Relaxed point defects in SeS2Zn3 (Imm2)

Each is one defect in a periodic cell, named by the atoms that it adds and removes. Nearby atoms may have rearranged, and its site needn't be the most stable one. Unless it was free, the lattice is the bulk crystal's, which may come from another functional.

Zn in place of one S atom (S15Se8Zn25, charge -3, atomic moments summing to 0.6 μB), loosely relaxed in r2SCAN:
48
Lattice="7.7507 0 -5.479 -7.7507 0 -5.479 0 11.63 0" pbc="T T T"
S -0.004 7.704 -10.946
Zn 0.01 4.832 -10.237
Zn 0.006 9.622 -9.665
Zn -0.02 2.726 -8.933
Se -1.852 5.829 -8.271
Se 1.85 5.83 -8.267
S -1.916 9.665 -8.232
S 1.918 9.664 -8.229
S -2.068 1.9 -8.058
S 2.05 1.907 -8.071
Zn -1.988 11.569 -6.882
Zn 1.987 11.58 -6.894
Zn -1.972 3.898 -6.805
Zn 1.972 3.894 -6.807
Zn -1.965 7.757 -6.848
Zn 1.967 7.757 -6.841
Zn -5.916 3.937 -6.598
Zn 5.922 3.933 -6.604
S -3.816 3.91 -5.463
S -0.001 3.867 -5.504
S 3.817 3.911 -5.466
S -3.915 7.775 -5.519
S -0.002 7.755 -5.514
S 3.918 7.777 -5.514
Se -3.972 11.584 -5.49
Se 0 11.607 -5.483
Se 3.963 11.591 -5.491
Zn -3.934 5.833 -4.166
Zn -0.002 5.801 -4.193
Zn 3.933 5.834 -4.168
Zn -3.933 2.012 -4.134
Zn -0.008 2.021 -4.06
Zn 3.917 2.018 -4.128
Zn -3.91 9.597 -4.081
Zn -0.002 9.596 -4.105
Zn 3.91 9.605 -4.082
S -2.005 1.95 -2.872
S 1.989 1.944 -2.871
Se -1.967 5.838 -2.772
Se 1.964 5.838 -2.773
S -1.944 9.665 -2.793
S 1.94 9.664 -2.794
Zn -1.891 0.042 -1.568
Zn 1.888 0.036 -1.571
Zn -1.856 7.812 -1.34
Zn 1.854 7.811 -1.337
Zn 0.002 2.703 -0.35
Se 0 0.097 -0.05

Zn in place of one Se atom (S16Se7Zn25, charge +4), relaxed in r2SCAN:
48
Lattice="7.7507 0 -5.479 -7.7507 0 -5.479 0 11.63 0" pbc="T T T"
Zn 0.062 5.816 -9.76
Zn -2.11 11.626 -9.425
Zn 0.097 2.528 -9.256
Zn 0.094 9.106 -9.256
Se -1.888 5.815 -8.29
Se 1.947 5.814 -8.258
S -1.9 1.915 -8.248
S 2.009 1.977 -8.216
S -1.909 9.71 -8.245
S 2.006 9.654 -8.217
Zn 1.718 0.001 -7.122
Zn -5.752 3.868 -6.819
Zn 1.969 3.877 -6.801
Zn 5.82 3.863 -6.832
Zn -5.755 7.763 -6.818
Zn 1.966 7.751 -6.802
Zn 5.815 7.77 -6.835
Zn -1.905 4.03 -6.681
Zn -1.905 7.604 -6.684
Zn -1.916 -0.001 -6.635
Se 3.894 0.001 -5.507
S -3.852 3.888 -5.508
S 0.043 3.87 -5.502
S 3.907 3.921 -5.534
S -3.853 7.741 -5.508
S 3.903 7.708 -5.534
S 0.042 7.758 -5.502
Se -3.961 0.001 -5.409
Se 0.087 0.002 -5.403
Zn -3.848 5.814 -4.18
Zn 0.035 5.814 -4.199
Zn 3.87 5.814 -4.191
Zn -3.832 2.089 -4.107
Zn 0.027 2.059 -4.091
Zn 3.769 2.199 -4.109
Zn 3.748 9.435 -4.116
Zn -3.836 9.541 -4.109
Zn 0.023 9.573 -4.094
S -1.901 2.006 -2.779
Se -1.902 5.815 -2.769
Se 1.959 5.816 -2.755
S -1.905 9.627 -2.781
S 1.937 1.991 -2.738
S 1.927 9.643 -2.734
Zn -2.303 0.002 -1.897
Zn 2.316 0.003 -1.776
S 0.029 3.859 -0.076
S 0.023 7.774 -0.076

Zn in place of one Se atom (S16Se7Zn25, charge -2), relaxed in r2SCAN:
48
Lattice="7.7507 0 -5.479 -7.7507 0 -5.479 0 11.63 0" pbc="T T T"
Zn -0.027 0.018 -10.671
Zn 0.006 5.814 -9.69
Zn 0.259 9.68 -9.575
Zn -0.234 1.966 -9.53
S 1.88 1.969 -8.172
Se -1.924 5.815 -8.174
Se 1.933 5.819 -8.172
S -1.874 9.672 -8.179
S 2.062 9.621 -8.059
S -2.065 2.013 -8.046
Zn 2.065 0.02 -6.875
Zn -2.063 11.608 -6.873
Zn 1.968 3.798 -6.796
Zn 5.814 3.797 -6.822
Zn -5.81 7.816 -6.832
Zn -1.967 7.842 -6.806
Zn -2.02 3.856 -6.705
Zn 2.024 7.781 -6.711
Se 4.151 0.025 -5.554
Se -4.156 11.602 -5.56
S -3.985 3.891 -5.451
S -0.002 3.901 -5.503
S 3.895 3.851 -5.464
S 7.706 3.899 -5.467
S -7.702 7.724 -5.476
S 0.003 7.721 -5.511
S -3.896 7.775 -5.47
Se 0.001 11.627 -5.491
S 3.984 7.738 -5.448
Zn -3.909 5.837 -4.178
Zn -0.002 5.813 -4.186
Zn 3.915 5.79 -4.174
Zn -4.016 1.94 -4.116
Zn 3.891 1.942 -4.06
Zn -0.006 2.034 -4.12
Zn 0.006 9.586 -4.127
Zn -3.894 9.685 -4.069
Zn 4.019 9.688 -4.111
S -2.009 2.06 -2.902
S 2.002 9.561 -2.903
S 1.909 1.923 -2.798
S -1.915 9.685 -2.809
Se -1.948 5.838 -2.736
Se 1.947 5.777 -2.74
Zn -1.303 0.163 -1.729
Zn 1.29 11.433 -1.699
Zn 1.858 3.745 -1.341
Zn -1.86 7.872 -1.341

Zn in place of one Se atom (S16Se7Zn25, charge -4), relaxed in r2SCAN:
48
Lattice="7.7507 0 -5.479 -7.7507 0 -5.479 0 11.63 0" pbc="T T T"
Zn 0.433 1.784 -9.939
Zn 0.266 9.924 -9.878
Zn -0.022 5.849 -9.669
Se -1.948 5.809 -8.153
Se 1.92 5.816 -8.159
S 1.967 9.651 -8.152
S -1.978 1.981 -8.132
S 1.997 1.981 -8.128
S -1.968 9.622 -8.134
Zn -2.06 11.618 -6.906
Zn 1.946 11.621 -6.858
Zn 5.842 3.743 -6.806
Zn -2.018 3.763 -6.753
Zn 1.973 3.803 -6.752
Zn 1.979 7.837 -6.762
Zn 5.854 7.863 -6.808
Zn -2.018 7.843 -6.749
Zn -6.72 0.021 -6.092
Se 3.903 0 -5.468
S -3.97 3.882 -5.457
S -0.008 3.885 -5.496
S 3.92 3.865 -5.454
S 7.736 3.96 -5.48
S -7.743 7.738 -5.481
S -3.963 7.732 -5.451
S -0.006 7.731 -5.5
S 3.927 7.766 -5.461
Se -4.028 11.612 -5.519
Se -0.058 11.62 -5.478
Zn 6.576 0.105 -4.918
Zn -3.916 5.804 -4.171
Zn -0.018 5.81 -4.2
Zn 3.911 5.819 -4.196
Zn -3.908 1.928 -4.097
Zn 0.056 2.011 -4.069
Zn 0.066 9.599 -4.071
Zn -3.919 9.682 -4.087
Zn 3.863 1.948 -3.987
Zn 3.873 9.681 -3.993
S -1.957 2.025 -2.867
S -1.953 9.586 -2.868
S 1.927 1.975 -2.759
Se 1.939 5.811 -2.769
S 1.939 9.64 -2.765
Se -1.957 5.806 -2.729
Zn -1.124 11.601 -1.808
Zn 1.87 3.777 -1.375
Zn 1.892 7.845 -1.379

Zn in place of one Se atom (S16Se7Zn25, charge +3, atomic moments summing to 0.5 μB), relaxed in r2SCAN:
48
Lattice="7.7507 0 -5.479 -7.7507 0 -5.479 0 11.63 0" pbc="T T T"
Zn -1.536 0.001 -9.825
Zn 0.029 5.814 -9.714
Zn 0.055 2.349 -9.338
Zn 0.056 9.272 -9.331
Se -1.919 5.816 -8.27
Se 1.947 5.817 -8.251
S -1.95 1.898 -8.243
S 1.984 1.965 -8.216
S -1.952 9.735 -8.244
S 1.983 9.669 -8.213
Zn 1.84 0.004 -7.023
Zn -1.943 0 -6.764
Zn -5.778 3.855 -6.795
Zn -1.912 3.933 -6.753
Zn 1.951 3.864 -6.803
Zn 5.8 3.854 -6.809
Zn -1.912 7.699 -6.753
Zn -5.779 7.775 -6.796
Zn 1.95 7.768 -6.802
Zn 5.8 7.78 -6.809
S -3.852 3.874 -5.504
S 0.02 3.866 -5.498
S 3.881 3.892 -5.505
S 3.88 7.736 -5.506
S -3.852 7.758 -5.503
S 0.019 7.767 -5.498
Se -3.942 0 -5.418
Se 0.043 0.001 -5.44
Se 3.896 -0.001 -5.425
Zn -3.848 5.815 -4.193
Zn 0.021 5.816 -4.203
Zn 3.854 5.814 -4.194
Zn -0.001 2.036 -4.095
Zn -3.845 2.069 -4.091
Zn 3.791 2.133 -4.076
Zn 3.791 9.496 -4.078
Zn -3.846 9.562 -4.088
Zn -0.004 9.597 -4.095
S -1.917 1.988 -2.748
S 1.908 1.986 -2.73
Se -1.914 5.817 -2.75
Se 1.94 5.815 -2.737
S -1.918 9.645 -2.746
S 1.907 9.644 -2.732
Zn 2.292 -0.001 -1.751
Zn -2.221 0.003 -1.744
S 0.007 3.852 -0.043
S 0.006 7.777 -0.042

Zn in place of one Se atom (S16Se7Zn25, charge -3, atomic moments summing to 0.5 μB), relaxed in r2SCAN:
48
Lattice="7.7507 0 -5.479 -7.7507 0 -5.479 0 11.63 0" pbc="T T T"
Zn -0.021 0.012 -10.707
Zn 0.007 5.816 -9.701
Zn -0.074 1.937 -9.551
Zn 0.081 9.702 -9.573
Se -1.92 5.816 -8.163
Se 1.927 5.815 -8.16
S -2.001 1.998 -8.087
S 1.936 1.986 -8.12
S -1.938 9.644 -8.119
S 1.998 9.634 -8.099
Zn 2.059 0.007 -6.844
Zn 1.998 3.804 -6.754
Zn -1.993 7.827 -6.756
Zn -2.057 11.62 -6.845
Zn -2.017 3.822 -6.733
Zn 2.02 7.813 -6.737
Se -4.12 11.617 -5.555
Se -0.001 -0.001 -5.487
Se 4.118 0.01 -5.55
S -3.978 3.887 -5.464
S -0.004 3.896 -5.505
S 3.946 3.881 -5.466
S 7.722 3.909 -5.477
S -7.721 7.72 -5.482
S -3.943 7.745 -5.47
S 0.007 7.727 -5.507
S 3.976 7.743 -5.46
Zn -3.918 5.816 -4.174
Zn -0.003 5.812 -4.196
Zn 3.925 5.811 -4.173
Zn -4 1.941 -4.107
Zn 3.946 1.949 -4.089
Zn -0.01 2.021 -4.109
Zn 0.011 9.602 -4.115
Zn -3.944 9.677 -4.094
Zn 3.998 9.689 -4.101
S -1.997 2.008 -2.888
S 1.955 1.984 -2.86
S -1.956 9.635 -2.865
S 1.992 9.608 -2.885
Se -1.948 5.818 -2.743
Se 1.946 5.801 -2.75
Zn -1.346 0.035 -1.661
Zn 1.345 11.572 -1.643
Zn -1.904 3.759 -1.366
Zn 1.863 3.75 -1.354
Zn 1.907 7.849 -1.37
Zn -1.866 7.872 -1.352

One interstitial Zn atom (S32Se16Zn49, charge +2), relaxed in r2SCAN:
97
Lattice="7.7507 0 -10.9581 7.7507 0 10.9581 7.7507 -11.63 0" pbc="T T T"
Zn 11.635 -5.84 -9.7
S 13.527 -9.67 -8.227
S 9.686 -1.939 -8.25
Zn 5.793 0.001 -6.962
Zn 13.55 -7.8 -6.823
Zn 9.691 -3.917 -6.755
Zn 9.688 -0.003 -6.725
S 11.621 -7.758 -5.512
S 15.49 -7.774 -5.507
S 7.745 -3.854 -5.506
S 11.635 -3.854 -5.506
Se 15.447 -11.628 -5.446
Zn 7.755 -5.817 -4.225
Zn 11.624 -5.817 -4.224
Zn 15.502 -5.811 -4.225
Zn 11.627 -9.614 -4.111
Zn 15.51 -9.602 -4.064
Zn 7.751 -2.027 -4.064
Zn 11.615 -2.027 -4.063
S 9.688 -9.657 -2.784
S 13.555 -9.656 -2.77
S 17.442 -9.677 -2.758
Se 9.688 -5.809 -2.757
Se 13.563 -5.814 -2.769
S 5.801 -1.976 -2.768
S 13.571 -1.972 -2.769
S 9.684 -1.95 -2.758
Zn 21.161 -11.627 -1.6
Zn 1.937 0.001 -1.616
Zn 5.964 -0.001 -1.602
Zn 17.438 -11.628 -1.484
Zn 9.682 -7.807 -1.362
Zn 13.573 -7.799 -1.352
Zn 5.828 -3.836 -1.354
Zn 13.552 -3.828 -1.351
Zn 17.436 -7.817 -1.348
Zn 9.689 -3.81 -1.347
Se 11.67 -11.629 -0.027
Se 19.372 -11.626 -0.005
Se 23.207 -11.629 -0.027
S 15.502 -7.774 -0.032
S 19.373 -7.769 -0.036
S 7.745 -7.731 -0.043
S 11.624 -7.728 -0.047
S 3.88 -3.896 -0.044
S 7.753 -3.858 -0.035
S 11.624 -3.853 -0.032
S 15.502 -3.899 -0.048
Se 7.753 -0.001 -0.005
Zn 7.741 -5.787 1.26
Zn 11.638 -5.784 1.26
Zn 15.487 -5.843 1.259
Zn 15.524 -9.612 1.387
Zn 19.356 -9.605 1.383
Zn 7.629 -9.501 1.396
Zn 11.75 -9.498 1.39
Zn 3.997 -2.126 1.396
Zn 15.375 -2.13 1.39
Zn 7.771 -2.022 1.383
Zn 11.602 -2.015 1.388
Zn 1.937 -0.001 1.383
S 9.691 -9.691 2.709
S 13.598 -9.669 2.729
S 17.441 -9.669 2.711
Se 5.812 -5.813 2.723
Se 9.688 -5.811 2.706
Se 13.563 -5.814 2.729
Se 17.438 -5.817 2.705
S 5.848 -1.957 2.731
S 9.685 -1.958 2.712
S 13.528 -1.958 2.729
Zn 13.582 -11.628 3.996
Zn 17.439 -11.628 3.974
Zn 13.574 -7.805 4.141
Zn 17.439 -7.817 4.13
Zn 5.825 -3.826 4.136
Zn 9.686 -3.811 4.131
Zn 13.552 -3.823 4.141
Zn 9.684 -7.714 4.202
S 15.506 -7.759 5.446
S 7.754 -3.87 5.447
S 11.62 -3.869 5.446
Se 19.367 -11.628 5.46
S 11.631 -7.773 5.451
Se 3.929 -0.001 5.513
Se 7.76 0 5.46
Zn 11.62 -5.811 6.733
Zn 15.499 -9.615 6.845
Zn 7.747 -2.013 6.848
Zn 11.626 -2.013 6.845
Zn 11.624 -9.601 6.893
S 13.574 -9.652 8.19
Se 9.687 -5.819 8.2
Se 13.563 -5.814 8.183
S 9.687 -1.971 8.174
Zn 13.549 -7.793 9.605
Zn 9.694 -3.821 9.595

Se in place of one Zn atom (S32Se17Zn47, charge +2), relaxed in r2SCAN:
96
Lattice="7.7507 0 -10.9581 7.7507 0 10.9581 7.7507 -11.63 0" pbc="T T T"
Zn 11.539 -5.818 -9.777
S 13.55 -9.707 -8.224
Se 9.7 -5.819 -8.207
Se 13.516 -5.816 -8.169
S 9.683 -1.959 -8.227
Zn 5.81 -0.027 -6.92
Zn 9.695 -0.032 -6.922
Zn 9.682 -3.802 -6.813
Zn 13.574 -7.951 -6.735
S 11.627 -7.754 -5.491
S 15.503 -7.765 -5.469
S 7.754 -3.868 -5.489
S 11.626 -3.875 -5.494
Se 3.877 -0.002 -5.464
Se 7.753 -0.006 -5.472
Se 11.627 0 -5.462
Zn 7.751 -5.816 -4.21
Zn 11.633 -5.813 -4.182
Zn 15.502 -5.816 -4.164
Zn 11.635 -9.625 -4.075
Zn 15.502 -9.644 -4.056
Zn 7.753 -2.01 -4.077
Zn 11.634 -2.007 -4.073
S 9.692 -9.693 -2.766
S 13.563 -9.676 -2.754
S 17.442 -9.674 -2.752
S 13.562 -1.958 -2.753
S 5.812 -1.939 -2.765
S 9.693 -1.938 -2.761
Se 5.823 -5.82 -2.725
Se 9.679 -5.813 -2.724
Se 13.563 -5.817 -2.723
Se 17.441 -5.814 -2.723
Zn 13.556 -11.621 -1.467
Zn 17.456 -11.62 -1.467
Zn 1.948 -0.01 -1.468
Zn 13.551 -0.013 -1.468
Zn 9.755 -7.846 -1.382
Zn 5.746 -3.788 -1.384
Zn 9.75 -3.782 -1.374
Zn 13.586 -7.833 -1.339
Zn 17.42 -7.829 -1.336
Zn 13.586 -3.803 -1.337
S 7.757 -7.972 -0.05
Se 15.505 -11.587 -0.014
S 11.636 -7.784 -0.015
S 15.502 -7.759 -0.004
S 19.37 -7.789 -0.013
S 15.503 -3.873 -0.004
S 3.867 -3.848 -0.014
S 11.636 -3.842 -0.013
S 7.747 -3.664 -0.045
Se 3.877 -0.001 0.001
Se 11.628 -0.001 0.007
Se 15.501 -0.046 -0.014
Zn 11.715 -5.813 1.18
Se 7.748 -5.812 1.279
Zn 15.501 -5.816 1.274
Zn 11.647 -9.639 1.409
Zn 15.506 -9.602 1.416
Zn 19.355 -9.64 1.417
Zn 3.855 -1.992 1.409
Zn 11.649 -1.991 1.418
Zn 15.497 -2.03 1.416
Zn 7.755 -9.775 1.479
Zn 7.746 -1.855 1.483
S 9.707 -9.708 2.736
S 13.57 -9.672 2.731
S 17.435 -9.673 2.739
S 13.57 -1.958 2.739
S 5.794 -1.924 2.738
S 9.703 -1.924 2.735
Se 9.735 -5.812 2.784
Se 13.553 -5.812 2.752
Zn 13.559 -11.6 4.037
Zn 17.445 -11.603 4.038
Zn 13.571 -7.83 4.145
Zn 9.679 -7.946 4.219
Zn 17.43 -7.833 4.157
Zn 13.573 -3.798 4.157
Zn 5.823 -3.685 4.224
Zn 9.68 -3.68 4.223
Se 15.501 -11.625 5.486
S 11.626 -7.756 5.462
S 15.499 -7.763 5.468
S 7.752 -3.866 5.49
S 11.627 -3.878 5.468
Zn 11.619 -5.819 6.776
Zn 11.619 -9.623 6.885
Zn 15.501 -9.622 6.881
Zn 7.752 -1.986 6.903
Zn 11.62 -2.007 6.885
S 13.56 -9.695 8.195
S 9.692 -1.955 8.205
Zn 13.506 -7.852 9.585
Zn 9.668 -3.799 9.619
